Relaxed surfaces of MnGa2 (P4/mmm)

Miller indices refer to the conventional cell with roughly a = 2.9 Å, c = 5.8 Å. A slab's termination, or an adsorbate's site, needn't be the most stable one. Unless it was free, the lattice is the bulk crystal's, which may come from another functional.

A (001) slab (4 Ga and 2 Mn atoms), relaxed in r2SCAN:
6
Lattice="2.8388 0 0 0 2.8388 0 0 0 23.7216" pbc="T T F"
Ga 1.419 1.419 7.132
Mn 0 0 8.85
Ga 1.419 1.419 10.597
Ga 1.419 1.419 13.124
Mn 0 0 14.872
Ga 1.419 1.419 16.59

A (101) slab (20 Ga and 10 Mn atoms), relaxed in r2SCAN:
30
Lattice="2.8388 0 0 0 13.2152 0 0 0 25.6044" pbc="T T F"
Ga 1.419 2.261 7.387
Ga 1.419 8.869 7.387
Mn 0 0.119 7.732
Mn 0 6.726 7.732
Ga 1.419 4.619 8.12
Ga 1.419 11.227 8.12
Ga 1.419 0.965 9.841
Ga 1.419 7.572 9.841
Mn 0 5.433 10.28
Mn 0 12.041 10.28
Ga 1.419 3.291 10.692
Ga 1.419 9.899 10.692
Ga 1.419 6.331 12.325
Ga 1.419 12.939 12.325
Mn 0 4.168 12.802
Mn 0 10.776 12.802
Ga 1.419 2.006 13.28
Ga 1.419 8.613 13.28
Ga 1.419 5.046 14.912
Ga 1.419 11.653 14.912
Mn 0 2.904 15.324
Mn 0 9.511 15.324
Ga 1.419 0.764 15.763
Ga 1.419 7.372 15.763
Ga 1.419 3.718 17.484
Ga 1.419 10.325 17.484
Mn 0 1.61 17.873
Mn 0 8.218 17.873
Ga 1.419 6.076 18.218
Ga 1.419 12.683 18.218

A (100) slab (16 Ga and 8 Mn atoms), relaxed in r2SCAN with the first 10 atoms held:
24
Lattice="2.8388 0 0 0 11.9333 0 0 0 25.6353" pbc="T T F"
Ga 1.419 1.737 11.398
Ga 1.419 4.229 11.398
Ga 1.419 7.704 11.398
Ga 1.419 10.196 11.398
Mn 0 0 12.818
Mn 0 5.967 12.818
Ga 1.419 1.737 14.237
Ga 1.419 4.229 14.237
Ga 1.419 7.704 14.237
Ga 1.419 10.196 14.237
Mn 0 5.967 7.133
Ga 1.419 4.256 8.485
Ga 1.419 7.678 8.485
Ga 1.419 1.776 8.691
Ga 1.419 10.158 8.691
Mn 0 0 9.899
Mn 0 5.967 10.009
Mn 0 0 15.627
Mn 0 5.967 15.735
Ga 1.419 4.191 16.944
Ga 1.419 7.743 16.944
Ga 1.419 1.711 17.15
Ga 1.419 10.222 17.15
Mn 0 0 18.501

A (102) slab (24 Ga and 12 Mn atoms), relaxed in r2SCAN:
36
Lattice="2.8388 0 0 0 16.4727 0 0 0 24.9016" pbc="T T F"
Ga 1.419 6.067 7.245
Ga 1.419 14.303 7.245
Mn 0 8.173 7.332
Mn 0 16.41 7.332
Ga 1.419 2.099 7.57
Ga 1.419 10.335 7.57
Ga 1.419 4.041 9.134
Ga 1.419 12.278 9.134
Mn 0 6.219 9.476
Mn 0 14.455 9.476
Ga 1.419 0.176 9.6
Ga 1.419 8.413 9.6
Ga 1.419 2.088 11.218
Ga 1.419 10.324 11.218
Mn 0 4.296 11.422
Mn 0 12.532 11.422
Ga 1.419 6.511 11.65
Ga 1.419 14.748 11.65
Ga 1.419 0.177 13.252
Ga 1.419 8.413 13.252
Mn 0 2.392 13.48
Mn 0 10.629 13.48
Ga 1.419 4.6 13.683
Ga 1.419 12.836 13.683
Ga 1.419 6.512 15.301
Ga 1.419 14.748 15.301
Mn 0 0.469 15.426
Mn 0 8.705 15.426
Ga 1.419 2.647 15.767
Ga 1.419 10.883 15.767
Ga 1.419 4.589 17.332
Ga 1.419 12.826 17.332
Mn 0 6.751 17.57
Mn 0 14.987 17.57
Ga 1.419 0.621 17.656
Ga 1.419 8.858 17.656
